Relaxed structures: I41/amd Sn(100) on P21/m MoTe2(001)

6 cells of Sn(100) on 5 of MoTe2(001), with [001] along [120]; the film is strained by +1.5% and −2.2% in the plane and +0.1% along its normal. The learned potential PET-MAD placed the film on the substrate, for up to three pairs of terminations. DFT then relaxed up to 6 Å on each side of the interface, with the rest of the substrate held and the rest of the film rigid, and the same atoms of each slab alone.

The interface (Mo20Sn48Te40), relaxed in r2SCAN+rVV10:
108
Lattice="-6.9945 6.3308 0 -10.4918 -6.3308 0 0 0 35.84" pbc="T T F"
Te -13.11 -1.289 6.655
Te -9.613 -1.289 6.655
Te -6.115 -1.29 6.655
Te -2.618 -1.29 6.655
Te -6.115 5.041 6.655
Te -11.364 -4.434 7.225
Te -7.867 -4.434 7.225
Te -11.364 1.897 7.225
Te -7.867 1.897 7.225
Te -4.369 1.897 7.225
Mo -14.86 -1.955 8.605
Mo -11.363 -1.955 8.605
Mo -7.865 -1.955 8.605
Mo -4.368 -1.955 8.605
Mo -7.865 4.376 8.605
Mo -16.613 0.332 8.805
Mo -13.115 0.332 8.805
Mo -9.618 0.332 8.805
Mo -6.121 0.332 8.805
Mo -2.623 0.332 8.805
Te -13.113 -3.527 10.154
Te -9.616 -3.527 10.154
Te -6.119 -3.527 10.154
Te -9.616 2.803 10.154
Te -6.119 2.803 10.154
Te -14.863 -0.332 10.755
Te -11.366 -0.332 10.755
Te -7.869 -0.332 10.755
Te -4.372 -0.332 10.755
Te -0.874 -0.332 10.755
Te -7.873 3.306 13.749
Te -11.37 -3.018 13.768
Te -7.873 -3.002 13.787
Te -11.37 3.315 13.761
Te -4.369 3.309 13.759
Te -16.616 0.127 14.336
Te -13.121 0.119 14.343
Te -2.617 0.122 14.344
Te -9.629 0.104 14.354
Te -6.115 0.117 14.37
Mo -13.117 -2.361 15.718
Mo -9.641 -2.37 15.737
Mo -6.102 -2.367 15.732
Mo -9.612 3.968 15.704
Mo -6.125 3.973 15.695
Mo -11.371 -4.66 15.903
Mo -7.873 -4.661 15.898
Mo -11.37 1.673 15.895
Mo -7.895 1.676 15.896
Mo -4.352 1.681 15.906
Te -7.872 -0.796 17.248
Te -14.88 -0.799 17.256
Te -11.395 -0.794 17.266
Te -4.335 -0.795 17.258
Te -7.852 5.529 17.259
Te -9.617 -4.037 17.848
Te -13.109 2.3 17.84
Te -9.628 2.333 17.835
Te -6.134 2.343 17.821
Te -2.62 2.328 17.856
Sn -7.886 -0.843 20.418
Sn -3.602 -0.773 20.44
Sn -6.183 5.566 20.428
Sn -12.291 -0.74 20.474
Sn -10.117 -2.792 21.046
Sn -5.641 -2.87 21.105
Sn -10.115 1.222 21.141
Sn -1.398 1.204 21.085
Sn -5.813 1.261 21.112
Sn -3.966 3.538 21.098
Sn -8.346 3.559 21.088
Sn -14.606 1.299 21.152
Sn -8.963 -3.78 23.748
Sn -11.301 -1.643 23.71
Sn -0.178 0.135 23.705
Sn -2.549 2.29 23.7
Sn -9.554 4.678 23.711
Sn -6.663 -1.915 23.764
Sn -8.917 0.128 23.753
Sn -13.547 0.389 23.77
Sn -4.824 0.383 23.793
Sn -11.28 2.294 23.8
Sn -7.19 2.516 23.754
Sn -4.924 4.437 23.778
Sn -9.798 -3.027 26.676
Sn -5.756 -2.714 26.675
Sn -12.13 -0.916 26.676
Sn -3.386 -0.916 26.676
Sn -8.088 -0.604 26.675
Sn -14.461 1.194 26.676
Sn -5.718 1.194 26.676
Sn -10.419 1.507 26.675
Sn -1.676 1.507 26.675
Sn -8.049 3.304 26.676
Sn -4.008 3.617 26.675
Sn -6.339 5.727 26.675
Sn -8.862 -3.876 29.441
Sn -11.193 -1.766 29.441
Sn -6.741 -1.839 29.43
Sn -13.525 0.344 29.441
Sn -9.072 0.271 29.43
Sn -4.781 0.344 29.441
Sn -0.329 0.271 29.43
Sn -11.404 2.381 29.43
Sn -2.661 2.381 29.43
Sn -7.113 2.454 29.441
Sn -4.992 4.492 29.43
Sn -9.444 4.565 29.441

The strained slab of I41/amd Sn(100) alone (Sn48), relaxed in r2SCAN+rVV10:
48
Lattice="-6.9945 6.3308 0 -10.4918 -6.3308 0 0 0 21.6" pbc="T T F"
Sn -12.002 -4.956 6.595
Sn -14.334 -2.846 6.595
Sn -9.996 -2.812 6.593
Sn -5.59 -2.845 6.595
Sn -16.665 -0.735 6.595
Sn -12.328 -0.702 6.594
Sn -7.922 -0.735 6.595
Sn -3.585 -0.701 6.593
Sn -14.659 1.409 6.593
Sn -10.254 1.375 6.595
Sn -5.917 1.409 6.593
Sn -8.248 3.52 6.593
Sn -10.708 -6.128 9.319
Sn -13.039 -4.018 9.319
Sn -8.967 -3.739 9.32
Sn -15.371 -1.908 9.319
Sn -6.628 -1.908 9.318
Sn -11.298 -1.629 9.32
Sn -8.96 0.203 9.319
Sn -13.63 0.482 9.32
Sn -4.887 0.482 9.32
Sn -11.291 2.313 9.318
Sn -7.219 2.592 9.32
Sn -9.55 4.703 9.32
Sn -12.181 -4.783 12.264
Sn -9.811 -2.985 12.264
Sn -14.513 -2.672 12.264
Sn -5.77 -2.672 12.264
Sn -12.143 -0.875 12.264
Sn -3.4 -0.875 12.264
Sn -16.844 -0.562 12.264
Sn -8.101 -0.562 12.264
Sn -14.474 1.235 12.264
Sn -5.731 1.236 12.264
Sn -10.433 1.548 12.264
Sn -8.063 3.346 12.264
Sn -10.834 -6.018 15.018
Sn -13.166 -3.908 15.018
Sn -8.875 -3.835 15.03
Sn -15.497 -1.797 15.018
Sn -6.754 -1.798 15.018
Sn -11.206 -1.725 15.03
Sn -9.085 0.313 15.018
Sn -13.538 0.386 15.03
Sn -4.795 0.386 15.03
Sn -11.417 2.423 15.018
Sn -7.126 2.496 15.03
Sn -9.458 4.606 15.03

The interface (Mo20Sn48Te40), relaxed in r2SCAN+rVV10:
108
Lattice="-6.9945 6.3308 0 -10.4918 -6.3308 0 0 0 35.84" pbc="T T F"
Te -11.366 -2.703 6.653
Te -7.869 -2.703 6.653
Te -11.366 3.628 6.653
Te -7.869 3.628 6.653
Te -4.371 3.628 6.653
Te -16.612 0.441 7.225
Te -13.115 0.441 7.225
Te -9.618 0.441 7.225
Te -6.12 0.441 7.225
Te -2.623 0.441 7.225
Mo -13.113 -2.034 8.601
Mo -9.616 -2.034 8.601
Mo -6.119 -2.034 8.601
Mo -9.616 4.297 8.601
Mo -6.119 4.297 8.601
Mo -11.368 -4.321 8.805
Mo -7.871 -4.321 8.805
Mo -11.368 2.01 8.805
Mo -7.871 2.01 8.805
Mo -4.374 2.01 8.805
Te -14.87 -0.468 10.152
Te -11.373 -0.468 10.152
Te -7.876 -0.468 10.152
Te -4.378 -0.468 10.152
Te -0.881 -0.468 10.152
Te -13.115 -3.659 10.754
Te -9.617 -3.659 10.754
Te -6.12 -3.659 10.754
Te -9.617 2.672 10.754
Te -6.12 2.672 10.754
Te -16.616 0.02 13.705
Te -13.116 0.016 13.703
Te -9.617 0.01 13.718
Te -6.117 -0.002 13.745
Te -2.615 0.017 13.71
Te -11.374 -3.096 14.284
Te -7.873 -3.094 14.318
Te -11.351 3.248 14.288
Te -7.866 3.224 14.283
Te -4.373 3.221 14.284
Mo -14.869 -0.63 15.648
Mo -11.375 -0.623 15.665
Mo -7.893 -0.617 15.695
Mo -4.329 -0.617 15.685
Mo -7.867 5.699 15.663
Mo -9.649 -4.664 15.844
Mo -13.078 1.672 15.834
Mo -9.62 1.675 15.838
Mo -6.123 1.675 15.845
Mo -2.614 1.676 15.841
Te -13.141 -2.186 17.209
Te -9.655 -2.192 17.208
Te -6.099 -2.189 17.193
Te -9.587 4.136 17.219
Te -6.117 4.142 17.21
Te -11.369 -5.323 17.796
Te -14.853 1.018 17.756
Te -11.363 1.02 17.788
Te -7.88 1.058 17.79
Te -4.365 1.053 17.79
Sn -5.793 -2.117 20.333
Sn -10.081 -2.139 20.387
Sn -14.469 -2.156 20.471
Sn -8.391 4.158 20.468
Sn -3.604 -0.109 20.948
Sn -12.23 -4.168 20.996
Sn -7.841 -4.2 21.049
Sn -16.736 -0.1 21.013
Sn -12.334 -0.123 21.039
Sn -8.004 -0.073 21.033
Sn -6.087 2.13 21.083
Sn -10.53 2.176 21.092
Sn -13.527 -3.013 23.593
Sn -2.361 -1.271 23.594
Sn -11.162 -5.168 23.675
Sn -8.874 -3.277 23.711
Sn -11.137 -1.242 23.66
Sn -15.783 -0.974 23.695
Sn -7.01 -0.997 23.715
Sn -13.5 0.926 23.719
Sn -4.704 0.868 23.663
Sn -9.379 1.122 23.746
Sn -7.108 3.03 23.718
Sn -11.747 3.3 23.675
Sn -12.004 -4.402 26.604
Sn -7.962 -4.09 26.604
Sn -14.335 -2.292 26.604
Sn -5.592 -2.292 26.604
Sn -10.293 -1.979 26.604
Sn -16.667 -0.182 26.604
Sn -7.924 -0.182 26.604
Sn -12.625 0.131 26.604
Sn -3.882 0.131 26.604
Sn -10.255 1.928 26.604
Sn -6.213 2.241 26.604
Sn -8.545 4.351 26.604
Sn -11.067 -5.252 29.37
Sn -8.946 -3.215 29.358
Sn -13.399 -3.142 29.37
Sn -11.278 -1.105 29.358
Sn -2.535 -1.105 29.358
Sn -15.73 -1.032 29.37
Sn -6.987 -1.032 29.37
Sn -13.61 1.006 29.358
Sn -4.866 1.006 29.358
Sn -9.319 1.079 29.37
Sn -7.198 3.116 29.358
Sn -11.65 3.189 29.37
